Relaxed structures from a DFT study of interstitial H near the interface of pseudomorphic Al0.25Ga0.75N on GaN(0001)

They can include metastable forms and reference structures, such as a clean host or a free molecule. Learned potentials proposed many of the starting structures, and made any amorphous part.

A periodic cell (Al20Ga140HN160, charge +1), relaxed in r2SCAN:
321
Lattice="12.7344 0 0 0 11.0283 0 0 0 25.7721" pbc="T T T"
N 3.181 1.841 0.671
N 6.364 1.843 0.715
N 9.548 1.841 0.67
N 12.732 1.843 0.716
N 1.587 4.597 0.716
N 4.774 4.597 0.715
N 7.954 4.597 0.715
N 11.141 4.597 0.717
N 3.181 7.357 0.716
N 6.365 7.355 0.669
N 9.548 7.357 0.715
N 12.732 7.355 0.671
N 1.591 10.111 0.716
N 4.771 10.111 0.715
N 7.958 10.111 0.715
N 11.138 10.111 0.716
Ga 1.594 0.925 1.34
Ga 4.767 0.925 1.339
Ga 7.961 0.924 1.338
Ga 11.134 0.925 1.339
Ga 3.181 3.673 1.339
Ga 9.547 3.673 1.339
Ga 1.584 6.439 1.339
Ga 4.778 6.439 1.339
Ga 7.95 6.439 1.339
Ga 11.145 6.439 1.339
Ga 6.364 9.187 1.339
Ga 12.731 9.187 1.339
Ga 6.364 3.679 1.35
Ga 12.731 3.679 1.352
Ga 3.181 9.193 1.351
Ga 9.547 9.193 1.35
N 1.589 0.924 3.296
N 4.769 0.923 3.295
N 7.956 0.923 3.295
N 11.136 0.924 3.296
N 3.179 3.678 3.296
N 6.362 3.679 3.302
N 9.546 3.678 3.296
N 12.73 3.68 3.304
N 1.586 6.438 3.296
N 4.773 6.438 3.295
N 7.952 6.438 3.295
N 11.14 6.438 3.296
N 3.18 9.194 3.303
N 6.363 9.192 3.295
N 9.546 9.194 3.302
N 12.73 9.192 3.295
Ga 3.18 1.841 3.932
Ga 6.362 1.841 3.929
Ga 9.545 1.841 3.93
Ga 12.73 1.841 3.929
Ga 1.589 4.599 3.929
Ga 4.771 4.6 3.928
Ga 7.954 4.6 3.927
Ga 11.137 4.599 3.928
Ga 3.18 7.355 3.928
Ga 6.363 7.356 3.932
Ga 9.545 7.355 3.927
Ga 12.73 7.356 3.93
Ga 1.587 10.113 3.928
Ga 4.772 10.114 3.929
Ga 7.953 10.113 3.928
Ga 11.139 10.113 3.927
N 3.179 1.842 5.889
N 6.361 1.842 5.887
N 9.543 1.841 5.887
N 12.729 1.842 5.889
N 1.587 4.6 5.889
N 4.77 4.6 5.887
N 7.952 4.6 5.885
N 11.136 4.6 5.889
N 3.18 7.357 5.886
N 6.362 7.357 5.889
N 9.543 7.357 5.885
N 12.73 7.358 5.887
N 1.587 10.114 5.887
N 4.771 10.114 5.888
N 7.952 10.114 5.886
N 11.137 10.113 5.886
Ga 1.588 0.922 6.515
Ga 4.77 0.923 6.519
Ga 7.951 0.922 6.517
Ga 11.135 0.922 6.513
Ga 3.18 3.68 6.516
Ga 6.36 3.68 6.517
Ga 9.54 3.679 6.511
Ga 12.728 3.681 6.515
Ga 1.588 6.441 6.514
Ga 4.77 6.438 6.518
Ga 7.953 6.438 6.517
Ga 11.136 6.442 6.511
Ga 3.179 9.195 6.518
Ga 6.361 9.195 6.519
Ga 9.544 9.195 6.516
Ga 12.729 9.196 6.516
N 1.587 0.923 8.476
N 4.767 0.925 8.479
N 7.95 0.923 8.476
N 11.132 0.921 8.473
N 3.179 3.681 8.476
N 6.359 3.68 8.479
N 9.537 3.678 8.471
N 12.725 3.683 8.485
N 1.587 6.443 8.474
N 4.769 6.438 8.477
N 7.952 6.438 8.477
N 11.135 6.446 8.471
N 3.178 9.197 8.48
N 6.36 9.196 8.477
N 9.543 9.196 8.478
N 12.728 9.197 8.476
Ga 3.177 1.843 9.107
Ga 6.359 1.841 9.109
Ga 9.54 1.84 9.101
Ga 12.725 1.831 9.089
Ga 1.595 4.608 9.09
Ga 4.769 4.602 9.107
Ga 7.949 4.601 9.105
Ga 11.119 4.609 9.076
Ga 3.181 7.359 9.107
Ga 6.361 7.358 9.107
Ga 9.541 7.359 9.105
Ga 12.729 7.36 9.101
Ga 1.586 10.113 9.107
Ga 4.771 10.116 9.109
Ga 7.95 10.115 9.108
Ga 11.136 10.112 9.106
N 11.103 4.619 11.048
N 3.172 1.847 11.071
N 6.358 1.84 11.069
N 9.542 1.84 11.062
N 12.721 1.84 11.06
N 1.585 4.608 11.061
N 4.765 4.604 11.071
N 7.95 4.601 11.068
N 3.18 7.357 11.069
N 6.363 7.357 11.064
N 9.543 7.356 11.067
N 12.73 7.359 11.063
N 1.582 10.117 11.07
N 4.773 10.118 11.07
N 7.95 10.115 11.069
N 11.138 10.114 11.068
Ga 12.689 3.704 11.545
Ga 1.584 0.92 11.697
Ga 4.766 0.925 11.706
Ga 7.949 0.921 11.703
Ga 11.128 0.919 11.696
Ga 3.181 3.685 11.698
Ga 6.359 3.678 11.691
Ga 9.531 3.673 11.69
Ga 1.588 6.448 11.697
Ga 4.774 6.442 11.705
Ga 7.95 6.439 11.701
Ga 11.136 6.452 11.69
Ga 3.182 9.198 11.691
Ga 6.361 9.194 11.705
Ga 9.541 9.195 11.69
Ga 12.728 9.196 11.703
H 0.965 3.118 13.286
N 0.115 3.614 13.592
N 6.372 3.675 13.642
N 3.186 9.206 13.641
N 9.544 9.178 13.641
N 4.735 0.947 13.669
N 7.983 0.936 13.666
N 11.085 0.916 13.665
N 1.603 0.951 13.674
N 9.574 3.632 13.659
N 3.17 3.655 13.675
N 7.932 6.446 13.665
N 11.194 6.435 13.659
N 1.57 6.487 13.666
N 4.808 6.455 13.668
N 6.364 9.156 13.667
N 12.73 9.16 13.668
Al 3.183 1.842 14.287
Ga 6.362 1.838 14.288
Al 9.536 1.827 14.278
Ga 4.79 4.6 14.287
Ga 7.955 4.595 14.286
Ga 11.086 4.627 14.303
Ga 9.545 7.349 14.286
Al 0.006 7.367 14.279
Ga 3.205 7.381 14.29
Al 6.37 7.355 14.273
Ga 1.596 10.104 14.289
Ga 4.779 10.119 14.288
Ga 7.954 10.107 14.287
Ga 11.126 10.084 14.291
Ga 12.677 1.71 14.364
Ga 1.679 4.71 14.363
N 3.181 1.842 16.175
N 9.551 1.835 16.167
N 6.367 1.874 16.241
N 4.811 4.578 16.241
N 7.938 4.574 16.237
N 11.194 4.566 16.22
N 0.005 7.354 16.168
N 3.188 7.393 16.244
N 6.372 7.351 16.165
N 9.559 7.381 16.237
N 1.623 10.093 16.242
N 4.746 10.094 16.242
N 7.992 10.089 16.241
N 11.11 10.089 16.244
N 12.727 1.864 16.27
N 1.569 4.59 16.269
Al 6.372 3.675 16.848
Al 9.549 9.185 16.849
Ga 1.609 0.916 16.87
Ga 4.773 0.923 16.856
Ga 7.96 0.918 16.854
Ga 11.118 0.91 16.877
Al 0.01 3.672 16.858
Ga 3.2 3.667 16.869
Ga 9.551 3.66 16.855
Ga 4.787 6.439 16.855
Ga 7.955 6.435 16.852
Ga 11.157 6.441 16.855
Ga 1.591 6.46 16.877
Ga 0 9.187 16.858
Al 3.188 9.195 16.851
Ga 6.368 9.182 16.852
N 0.003 3.676 18.738
N 6.37 3.677 18.735
N 3.184 9.192 18.738
N 9.552 9.188 18.736
N 1.626 0.938 18.814
N 4.743 0.94 18.807
N 7.993 0.938 18.805
N 11.107 0.936 18.817
N 3.186 3.639 18.813
N 9.557 3.638 18.801
N 11.179 6.448 18.802
N 1.561 6.457 18.817
N 4.81 6.453 18.805
N 7.928 6.451 18.802
N 0 9.152 18.808
N 6.368 9.153 18.804
Ga 0 1.844 19.424
Al 3.187 1.838 19.422
Ga 6.368 1.846 19.418
Al 9.548 1.838 19.419
Ga 1.589 4.594 19.423
Ga 4.787 4.594 19.421
Ga 7.955 4.593 19.416
Ga 11.151 4.591 19.422
Al 0 7.354 19.421
Ga 3.19 7.363 19.423
Al 6.369 7.353 19.414
Ga 9.551 7.357 19.417
Ga 1.599 10.104 19.423
Ga 4.771 10.107 19.418
Ga 7.965 10.105 19.417
Ga 11.135 10.101 19.424
N 3.184 1.839 21.304
N 9.55 1.84 21.302
N -0.001 7.353 21.303
N 6.368 7.353 21.299
N 0 1.877 21.373
N 6.367 1.877 21.37
N 1.559 4.577 21.373
N 4.809 4.578 21.371
N 7.927 4.577 21.368
N 11.176 4.577 21.371
N 3.185 7.392 21.373
N 9.552 7.39 21.368
N 1.624 10.091 21.373
N 4.743 10.091 21.37
N 7.992 10.091 21.369
N 11.109 10.09 21.373
Ga 1.599 0.924 21.982
Ga 4.769 0.924 21.98
Ga 7.965 0.924 21.979
Ga 11.134 0.924 21.981
Al 0 3.677 21.982
Ga 3.185 3.67 21.981
Al 6.368 3.677 21.979
Ga 9.55 3.67 21.981
Ga 1.585 6.439 21.981
Ga 4.784 6.439 21.98
Ga 7.952 6.438 21.978
Ga 11.149 6.438 21.982
Ga -0.001 9.184 21.983
Al 3.184 9.192 21.982
Ga 6.367 9.183 21.978
Al 9.549 9.19 21.98
N 1.625 0.941 23.933
N 4.739 0.941 23.932
N 7.992 0.941 23.932
N 11.106 0.941 23.933
N 3.182 3.638 23.933
N 9.549 3.638 23.933
N 6.366 3.678 23.869
N 12.733 3.678 23.871
N 1.556 6.455 23.933
N 4.809 6.455 23.932
N 7.923 6.455 23.931
N 11.176 6.455 23.933
N 3.182 9.192 23.87
N 6.366 9.152 23.931
N 9.549 9.191 23.869
N 12.733 9.152 23.934
Al 3.182 1.84 24.546
Ga 6.366 1.845 24.537
Al 9.549 1.84 24.545
Ga 12.733 1.844 24.538
Ga 1.587 4.595 24.538
Ga 4.778 4.595 24.537
Ga 7.953 4.595 24.537
Ga 11.145 4.595 24.538
Ga 3.183 7.359 24.537
Al 6.366 7.354 24.545
Ga 9.549 7.358 24.537
Al 12.733 7.354 24.546
Ga 1.594 10.109 24.538
Ga 4.771 10.109 24.537
Ga 7.961 10.109 24.536
Ga 11.136 10.109 24.537

A periodic cell (Al20Ga140HN160, charge -1), relaxed in r2SCAN:
321
Lattice="12.7344 0 0 0 11.0283 0 0 0 25.7721" pbc="T T T"
N 0.005 1.839 0.708
N 3.188 1.837 0.664
N 6.37 1.839 0.708
N 9.555 1.837 0.661
N 1.595 4.594 0.709
N 4.781 4.594 0.709
N 7.961 4.593 0.707
N 11.149 4.593 0.707
N 0.005 7.352 0.663
N 3.188 7.354 0.709
N 6.371 7.352 0.663
N 9.555 7.354 0.708
N 1.598 10.107 0.71
N 4.777 10.107 0.71
N 7.964 10.107 0.708
N 11.145 10.107 0.708
Ga 1.601 0.92 1.337
Ga 4.774 0.92 1.337
Ga 7.968 0.921 1.334
Ga 11.141 0.921 1.334
Ga 0.004 3.675 1.347
Ga 3.188 3.669 1.336
Ga 6.37 3.675 1.347
Ga 9.555 3.669 1.334
Ga 1.591 6.436 1.336
Ga 4.784 6.436 1.336
Ga 7.957 6.436 1.335
Ga 11.152 6.436 1.335
Ga 0.004 9.184 1.336
Ga 6.371 9.184 1.336
Ga 9.555 9.19 1.347
Ga 3.187 9.189 1.351
N 1.599 0.917 3.29
N 4.776 0.917 3.29
N 7.964 0.92 3.285
N 11.145 0.92 3.285
N 0.006 3.675 3.295
N 3.187 3.672 3.288
N 6.369 3.675 3.295
N 9.555 3.673 3.285
N 1.595 6.434 3.288
N 4.78 6.434 3.288
N 7.96 6.435 3.286
N 11.149 6.435 3.286
N 0.005 9.188 3.288
N 3.187 9.188 3.3
N 6.37 9.188 3.288
N 9.555 9.192 3.295
Ga 0.004 1.834 3.929
Ga 3.188 1.837 3.937
Ga 6.371 1.834 3.929
Ga 9.555 1.836 3.931
Ga 1.598 4.596 3.93
Ga 4.777 4.596 3.93
Ga 7.963 4.595 3.926
Ga 11.146 4.595 3.926
Ga 3.188 7.35 3.936
Ga 0.005 7.352 3.934
Ga 6.37 7.352 3.934
Ga 9.555 7.352 3.927
Ga 1.595 10.108 3.936
Ga 4.78 10.107 3.936
Ga 7.96 10.111 3.931
Ga 11.149 10.111 3.931
N 0.005 1.832 5.878
N 3.188 1.836 5.886
N 6.37 1.832 5.878
N 9.555 1.835 5.878
N 1.6 4.598 5.878
N 4.775 4.598 5.878
N 7.96 4.594 5.873
N 11.149 4.594 5.873
N 3.187 7.35 5.888
N 0.006 7.353 5.881
N 6.368 7.353 5.881
N 9.555 7.356 5.874
N 1.595 10.106 5.887
N 4.779 10.106 5.887
N 7.958 10.113 5.879
N 11.151 10.113 5.879
Ga 1.595 0.915 6.529
Ga 4.78 0.915 6.529
Ga 7.964 0.922 6.53
Ga 11.145 0.922 6.53
Ga 0.009 3.672 6.513
Ga 3.187 3.676 6.527
Ga 6.365 3.672 6.513
Ga 9.554 3.675 6.516
Ga 1.593 6.433 6.533
Ga 4.781 6.433 6.533
Ga 7.962 6.434 6.517
Ga 11.147 6.434 6.517
Ga 0.002 9.188 6.533
Ga 3.187 9.187 6.532
Ga 6.373 9.188 6.533
Ga 9.555 9.198 6.515
N 1.596 0.911 8.479
N 4.778 0.91 8.479
N 7.965 0.929 8.479
N 11.144 0.928 8.479
N 0.02 3.666 8.453
N 3.187 3.672 8.476
N 6.353 3.666 8.453
N 9.554 3.679 8.455
N 1.59 6.433 8.483
N 4.784 6.433 8.483
N 7.964 6.434 8.457
N 11.145 6.434 8.457
N -0.001 9.186 8.484
N 3.187 9.184 8.484
N 6.375 9.186 8.484
N 9.554 9.213 8.455
Ga 0.006 1.837 9.119
Ga 3.187 1.833 9.119
Ga 6.369 1.837 9.119
Ga 9.554 1.859 9.14
Ga 1.596 4.593 9.119
Ga 4.778 4.593 9.119
Ga 7.95 4.589 9.09
Ga 11.158 4.589 9.09
Ga 3.187 7.344 9.128
Ga 6.388 7.343 9.142
Ga 12.721 7.343 9.142
Ga 9.554 7.37 9.091
Ga 1.591 10.101 9.125
Ga 4.783 10.101 9.125
Ga 7.964 10.118 9.122
Ga 11.145 10.118 9.122
N 7.891 4.555 11.001
N 11.218 4.555 11.002
N 9.554 7.44 11.003
N 0.018 1.823 11.072
N 3.187 1.829 11.07
N 6.356 1.823 11.072
N 9.554 1.885 11.088
N 1.612 4.594 11.072
N 4.762 4.594 11.072
N 3.187 7.34 11.081
N 6.406 7.332 11.089
N 12.703 7.332 11.089
N 1.591 10.095 11.079
N 4.783 10.095 11.079
N 7.954 10.138 11.075
N 11.155 10.138 11.075
Ga 1.597 0.905 11.713
Ga 4.777 0.905 11.713
Ga 7.973 0.948 11.714
Ga 11.135 0.948 11.714
Ga 0.021 3.667 11.688
Ga 3.187 3.671 11.713
Ga 6.353 3.667 11.687
Ga 9.554 3.802 11.747
Ga 1.573 6.433 11.713
Ga 4.801 6.433 11.713
Ga 8.07 6.373 11.748
Ga 11.039 6.373 11.748
Ga 3.187 9.178 11.704
Ga 6.386 9.17 11.713
Ga 9.554 9.219 11.687
Ga 12.722 9.17 11.713
H 9.555 5.516 12.374
N 0.001 3.677 13.646
N 6.373 3.677 13.645
N 9.554 9.186 13.646
N 1.628 0.939 13.676
N 4.746 0.939 13.676
N 7.99 0.928 13.681
N 11.118 0.928 13.681
N 3.187 3.64 13.677
N 9.554 3.594 13.734
N 1.571 6.451 13.679
N 4.803 6.451 13.679
N 7.892 6.473 13.734
N 11.216 6.473 13.734
N 0.011 9.159 13.679
N 3.187 9.191 13.655
N 6.363 9.159 13.679
Ga -0.001 1.841 14.285
Al 3.187 1.84 14.274
Ga 6.375 1.841 14.285
Al 9.554 1.815 14.292
Ga 1.59 4.595 14.285
Ga 4.784 4.596 14.285
Ga 7.973 4.601 14.29
Ga 11.135 4.601 14.29
Ga 3.187 7.35 14.287
Ga 9.554 7.34 14.29
Al 0.022 7.362 14.292
Al 6.352 7.362 14.292
Ga 1.596 10.113 14.288
Ga 4.778 10.113 14.288
Ga 7.962 10.101 14.284
Ga 11.146 10.101 14.284
N 3.187 1.839 16.172
N 9.554 1.822 16.192
N 0.004 1.873 16.249
N 6.37 1.873 16.249
N 1.564 4.577 16.249
N 4.81 4.577 16.249
N 0.017 7.359 16.191
N 6.358 7.359 16.192
N 7.929 4.575 16.259
N 11.179 4.575 16.259
N 3.187 7.389 16.251
N 9.554 7.389 16.259
N 1.628 10.095 16.25
N 4.746 10.094 16.25
N 7.992 10.087 16.25
N 11.117 10.087 16.25
Ga 1.602 0.924 16.846
Ga 4.773 0.924 16.846
Al 0.003 3.676 16.845
Ga 3.187 3.67 16.845
Al 6.371 3.676 16.845
Ga 9.554 3.664 16.842
Ga 7.953 6.438 16.843
Ga 11.155 6.438 16.842
Al 3.187 9.191 16.845
Al 9.554 9.188 16.846
Ga 7.966 0.917 16.851
Ga 11.143 0.917 16.851
Ga 1.593 6.436 16.853
Ga 4.781 6.436 16.853
Ga 0.006 9.186 16.853
Ga 6.368 9.186 16.853
N 0.005 3.675 18.741
N 6.369 3.675 18.741
N 3.187 9.19 18.74
N 9.554 9.192 18.742
N 1.629 0.938 18.809
N 4.745 0.938 18.809
N 7.993 0.936 18.813
N 11.116 0.936 18.813
N 3.187 3.637 18.808
N 9.554 3.636 18.809
N 1.564 6.45 18.814
N 4.81 6.45 18.814
N 7.928 6.452 18.809
N 11.181 6.452 18.809
N 0.005 9.154 18.814
N 6.369 9.154 18.814
Ga 0.005 1.844 19.41
Al 3.187 1.838 19.408
Ga 6.37 1.844 19.41
Al 9.555 1.837 19.406
Ga 1.59 4.59 19.41
Ga 4.784 4.59 19.41
Ga 7.958 4.592 19.405
Ga 11.151 4.592 19.405
Al 0.004 7.351 19.407
Ga 3.187 7.358 19.412
Al 6.371 7.352 19.408
Ga 9.554 7.357 19.405
Ga 1.602 10.107 19.41
Ga 4.773 10.107 19.41
Ga 7.968 10.105 19.411
Ga 11.141 10.105 19.411
N 3.188 1.838 21.299
N 9.555 1.837 21.299
N 0.005 7.352 21.299
N 6.37 7.352 21.299
N 0.004 1.875 21.37
N 6.37 1.875 21.37
N 1.563 4.575 21.37
N 4.812 4.575 21.37
N 7.929 4.575 21.368
N 11.18 4.575 21.368
N 3.187 7.391 21.372
N 9.555 7.39 21.368
N 1.629 10.09 21.37
N 4.745 10.09 21.37
N 7.996 10.089 21.371
N 11.113 10.089 21.371
Ga 1.602 0.922 21.971
Ga 4.772 0.922 21.971
Ga 7.969 0.922 21.97
Ga 11.14 0.922 21.97
Al 0.003 3.676 21.971
Ga 3.187 3.668 21.971
Al 6.371 3.676 21.971
Ga 9.555 3.668 21.968
Ga 1.589 6.436 21.97
Ga 4.786 6.436 21.97
Ga 7.957 6.436 21.968
Ga 11.152 6.436 21.968
Ga 0.004 9.182 21.97
Al 3.187 9.19 21.973
Ga 6.37 9.182 21.97
Al 9.554 9.189 21.971
N 1.631 0.938 23.928
N 4.744 0.938 23.928
N 7.997 0.939 23.927
N 11.112 0.939 23.927
N 3.187 3.635 23.928
N 9.555 3.635 23.926
N 0.004 3.675 23.864
N 6.371 3.675 23.864
N 1.561 6.452 23.928
N 4.814 6.453 23.928
N 7.928 6.453 23.926
N 11.181 6.453 23.926
N 0.004 9.149 23.928
N 6.37 9.149 23.928
N 3.187 9.19 23.865
N 9.555 9.189 23.864
Ga 0.004 1.842 24.53
Al 3.188 1.837 24.54
Ga 6.371 1.842 24.53
Al 9.555 1.838 24.537
Ga 1.592 4.592 24.53
Ga 4.783 4.592 24.53
Ga 7.959 4.592 24.528
Ga 11.15 4.592 24.528
Al 0.004 7.352 24.538
Ga 3.188 7.356 24.53
Al 6.371 7.352 24.538
Ga 9.555 7.356 24.529
Ga 1.6 10.106 24.531
Ga 4.775 10.106 24.531
Ga 7.966 10.106 24.529
Ga 11.143 10.106 24.529

A periodic cell (Al20Ga140HN160, charge -1), relaxed in r2SCAN:
321
Lattice="12.7344 0 0 0 11.0283 0 0 0 25.7721" pbc="T T T"
N 0 1.844 0.708
N 3.185 1.842 0.662
N 6.368 1.845 0.709
N 9.551 1.843 0.664
N 1.591 4.599 0.708
N 4.778 4.599 0.708
N 7.958 4.599 0.709
N 11.144 4.599 0.708
N 0 7.356 0.663
N 3.184 7.358 0.708
N 6.368 7.356 0.665
N 9.55 7.358 0.71
N 1.594 10.113 0.707
N 4.775 10.112 0.709
N 7.961 10.112 0.71
N 11.14 10.112 0.709
Ga 1.597 0.926 1.334
Ga 4.771 0.926 1.336
Ga 7.964 0.926 1.336
Ga 11.137 0.926 1.336
Ga 0 3.681 1.346
Ga 3.184 3.675 1.335
Ga 6.368 3.681 1.348
Ga 9.55 3.675 1.336
Ga 1.587 6.441 1.336
Ga 4.781 6.441 1.336
Ga 7.954 6.44 1.339
Ga 11.148 6.441 1.336
Ga 0 9.189 1.334
Ga 3.184 9.195 1.346
Ga 6.368 9.188 1.338
Ga 9.551 9.194 1.349
N 1.594 0.924 3.285
N 4.775 0.924 3.288
N 7.961 0.923 3.288
N 11.139 0.924 3.288
N -0.001 3.682 3.294
N 3.185 3.68 3.286
N 6.368 3.682 3.296
N 9.55 3.679 3.288
N 1.59 6.441 3.288
N 4.778 6.439 3.288
N 7.957 6.438 3.292
N 11.143 6.439 3.288
N 0 9.193 3.285
N 3.184 9.195 3.293
N 6.368 9.191 3.29
N 9.55 9.193 3.297
Ga 0 1.842 3.927
Ga 3.184 1.843 3.93
Ga 6.369 1.843 3.93
Ga 9.549 1.844 3.933
Ga 1.593 4.601 3.928
Ga 4.776 4.601 3.931
Ga 7.96 4.599 3.936
Ga 11.141 4.601 3.931
Ga 3.186 7.357 3.931
Ga 6.367 7.355 3.939
Ga 9.551 7.354 3.936
Ga 12.732 7.358 3.934
Ga 1.591 10.113 3.928
Ga 4.777 10.112 3.929
Ga 7.958 10.113 3.933
Ga 11.143 10.112 3.929
N 3.186 1.842 5.876
N 6.371 1.845 5.878
N 9.547 1.846 5.88
N 12.732 1.841 5.874
N 1.592 4.604 5.875
N 4.778 4.602 5.879
N 7.959 4.598 5.888
N 11.14 4.602 5.879
N 3.188 7.361 5.88
N 6.367 7.354 5.889
N 9.551 7.354 5.887
N 12.73 7.361 5.881
N 1.592 10.112 5.876
N 4.777 10.109 5.878
N 7.959 10.113 5.884
N 11.142 10.109 5.878
Ga 1.591 0.923 6.517
Ga 4.782 0.92 6.513
Ga 7.959 0.923 6.527
Ga 11.137 0.92 6.513
Ga -0.001 3.682 6.518
Ga 3.184 3.683 6.518
Ga 6.364 3.682 6.533
Ga 9.553 3.682 6.533
Ga 1.592 6.447 6.515
Ga 4.773 6.435 6.533
Ga 7.959 6.435 6.532
Ga 11.144 6.435 6.533
Ga 0.002 9.199 6.53
Ga 3.182 9.198 6.53
Ga 6.367 9.193 6.529
Ga 9.551 9.192 6.529
N 1.591 0.927 8.456
N 4.793 0.914 8.451
N 7.958 0.92 8.476
N 11.126 0.914 8.451
N 0.001 3.682 8.459
N 3.182 3.682 8.457
N 6.362 3.682 8.486
N 9.555 3.682 8.483
N 4.771 6.434 8.483
N 7.959 6.433 8.482
N 11.146 6.434 8.483
N 1.592 6.461 8.453
N 0.002 9.206 8.479
N 3.181 9.205 8.481
N 6.368 9.188 8.479
N 9.549 9.187 8.481
Ga 3.197 1.836 9.088
Ga 6.367 1.839 9.12
Ga 9.551 1.841 9.117
Ga 12.721 1.835 9.091
Ga 1.592 4.62 9.092
Ga 4.757 4.592 9.144
Ga 7.96 4.595 9.128
Ga 11.158 4.592 9.144
Ga 6.364 7.349 9.123
Ga 9.553 7.348 9.125
Ga 0.002 7.366 9.12
Ga 3.181 7.365 9.123
Ga 1.591 10.136 9.142
Ga 4.779 10.115 9.119
Ga 7.958 10.11 9.121
Ga 11.141 10.116 9.119
N 3.26 1.801 10.998
N 12.659 1.8 11.003
N 1.593 4.693 11.004
N 6.382 1.839 11.072
N 9.536 1.841 11.067
N 4.738 4.582 11.093
N 7.961 4.592 11.08
N 11.174 4.583 11.093
N 6.366 7.342 11.073
N 9.552 7.34 11.078
N 3.19 7.383 11.075
N 12.727 7.385 11.07
N 4.793 10.104 11.072
N 7.957 10.107 11.076
N 11.13 10.104 11.072
N 1.589 10.163 11.092
Ga 4.792 0.915 11.699
Ga 7.96 0.922 11.713
Ga 11.122 0.916 11.699
Ga 1.594 1.052 11.744
Ga 0.105 3.623 11.733
Ga 3.076 3.619 11.744
Ga 6.346 3.681 11.702
Ga 9.57 3.679 11.713
Ga 4.761 6.422 11.713
Ga 7.957 6.427 11.715
Ga 11.159 6.422 11.713
Ga 1.59 6.469 11.699
Ga 0.008 9.222 11.714
Ga 3.175 9.223 11.703
Ga 6.367 9.179 11.713
Ga 9.55 9.181 11.702
H 1.593 2.764 12.36
N 1.625 0.894 13.734
N 4.744 0.942 13.671
N 7.99 0.942 13.677
N 11.113 0.942 13.67
N 9.544 3.645 13.678
N 3.226 3.668 13.734
N 6.374 3.681 13.654
N 12.694 3.704 13.706
N 1.561 6.454 13.671
N 4.814 6.462 13.678
N 7.928 6.456 13.678
N 11.166 6.461 13.678
N 3.187 9.187 13.656
N 6.369 9.161 13.677
N 9.549 9.197 13.652
N 12.73 9.152 13.679
Ga 0.011 1.848 14.289
Al 3.178 1.846 14.284
Ga 6.364 1.845 14.286
Al 9.555 1.844 14.274
Ga 1.593 4.589 14.289
Ga 4.793 4.61 14.303
Ga 7.959 4.597 14.287
Ga 11.124 4.61 14.303
Ga 3.185 7.35 14.284
Al 6.368 7.36 14.276
Ga 9.551 7.361 14.287
Al 12.733 7.351 14.273
Ga 1.591 10.093 14.303
Ga 4.772 10.116 14.286
Ga 7.959 10.116 14.286
Ga 11.146 10.117 14.285
N 3.188 1.84 16.186
N 9.552 1.843 16.174
N 6.368 1.879 16.25
N 3.186 7.39 16.25
N 6.37 7.36 16.175
N 12.733 7.354 16.174
N 4.745 10.095 16.25
N 7.99 10.098 16.248
N 11.111 10.095 16.249
N 12.733 1.877 16.259
N 1.561 4.584 16.259
N 4.819 4.589 16.269
N 7.929 4.582 16.251
N 11.162 4.588 16.268
N 9.55 7.395 16.25
N 1.623 10.081 16.269
Ga 1.598 0.922 16.843
Ga 4.771 0.926 16.85
Ga 7.966 0.928 16.846
Ga 11.138 0.927 16.848
Ga 3.188 3.677 16.844
Al 12.732 3.682 16.841
Ga 1.587 6.44 16.848
Ga 7.954 6.441 16.848
Al 3.186 9.19 16.849
Ga 6.368 9.19 16.847
Al 9.551 9.197 16.843
Al 6.371 3.681 16.85
Ga 9.548 3.674 16.853
Ga 4.784 6.444 16.853
Ga 11.146 6.444 16.853
Ga 12.732 9.183 16.851
N -0.001 3.681 18.741
N 6.37 3.679 18.745
N 3.187 9.193 18.744
N 9.55 9.195 18.739
N 1.626 0.941 18.81
N 4.745 0.941 18.812
N 7.993 0.942 18.808
N 11.108 0.942 18.811
N 3.185 3.643 18.81
N 9.549 3.641 18.814
N 1.559 6.458 18.811
N 4.81 6.459 18.814
N 7.926 6.457 18.81
N 11.175 6.459 18.814
N 6.369 9.157 18.809
N 12.732 9.155 18.813
Ga 0.001 1.849 19.405
Al 3.184 1.842 19.406
Ga 6.369 1.848 19.411
Al 9.551 1.841 19.41
Ga 1.587 4.596 19.406
Ga 4.782 4.596 19.407
Ga 7.954 4.596 19.412
Ga 11.148 4.596 19.408
Al 0.001 7.356 19.411
Ga 3.184 7.362 19.412
Al 6.369 7.357 19.41
Ga 9.551 7.364 19.41
Ga 1.598 10.11 19.406
Ga 4.772 10.11 19.41
Ga 7.965 10.111 19.408
Ga 11.137 10.11 19.41
N 3.185 1.842 21.298
N 9.551 1.842 21.301
N 0.001 7.356 21.302
N 6.369 7.357 21.3
N 0 1.88 21.368
N 6.369 1.88 21.371
N 1.559 4.58 21.368
N 4.81 4.581 21.369
N 7.927 4.581 21.372
N 11.176 4.581 21.369
N 3.184 7.394 21.372
N 9.551 7.395 21.37
N 1.625 10.094 21.369
N 4.744 10.094 21.371
N 7.993 10.095 21.369
N 11.11 10.094 21.37
Ga 1.599 0.927 21.968
Ga 4.769 0.927 21.97
Ga 7.966 0.927 21.972
Ga 11.137 0.927 21.97
Al 0.001 3.68 21.97
Ga 3.184 3.673 21.968
Al 6.368 3.68 21.972
Ga 9.552 3.673 21.971
Ga 1.586 6.44 21.971
Ga 4.783 6.441 21.97
Ga 7.953 6.442 21.972
Ga 11.149 6.441 21.97
Ga 0.001 9.187 21.97
Al 3.184 9.194 21.971
Ga 6.368 9.187 21.971
Al 9.551 9.195 21.972
N 1.627 0.944 23.926
N 4.741 0.943 23.927
N 7.994 0.943 23.928
N 11.108 0.943 23.927
N 3.184 3.64 23.927
N 9.551 3.64 23.928
N 0 3.681 23.863
N 6.368 3.68 23.865
N 1.557 6.457 23.928
N 4.811 6.458 23.928
N 7.925 6.458 23.928
N 11.177 6.458 23.928
N 0 9.154 23.927
N 3.184 9.195 23.864
N 6.368 9.154 23.928
N 9.551 9.194 23.865
Ga 0.001 1.847 24.529
Al 3.184 1.842 24.538
Ga 6.368 1.847 24.53
Al 9.551 1.842 24.539
Ga 1.589 4.597 24.529
Ga 4.78 4.597 24.529
Ga 7.956 4.597 24.53
Ga 11.147 4.597 24.529
Al 0 7.356 24.538
Ga 3.184 7.361 24.529
Al 6.368 7.356 24.54
Ga 9.551 7.361 24.531
Ga 1.596 10.112 24.528
Ga 4.772 10.111 24.53
Ga 7.963 10.111 24.531
Ga 11.139 10.111 24.53
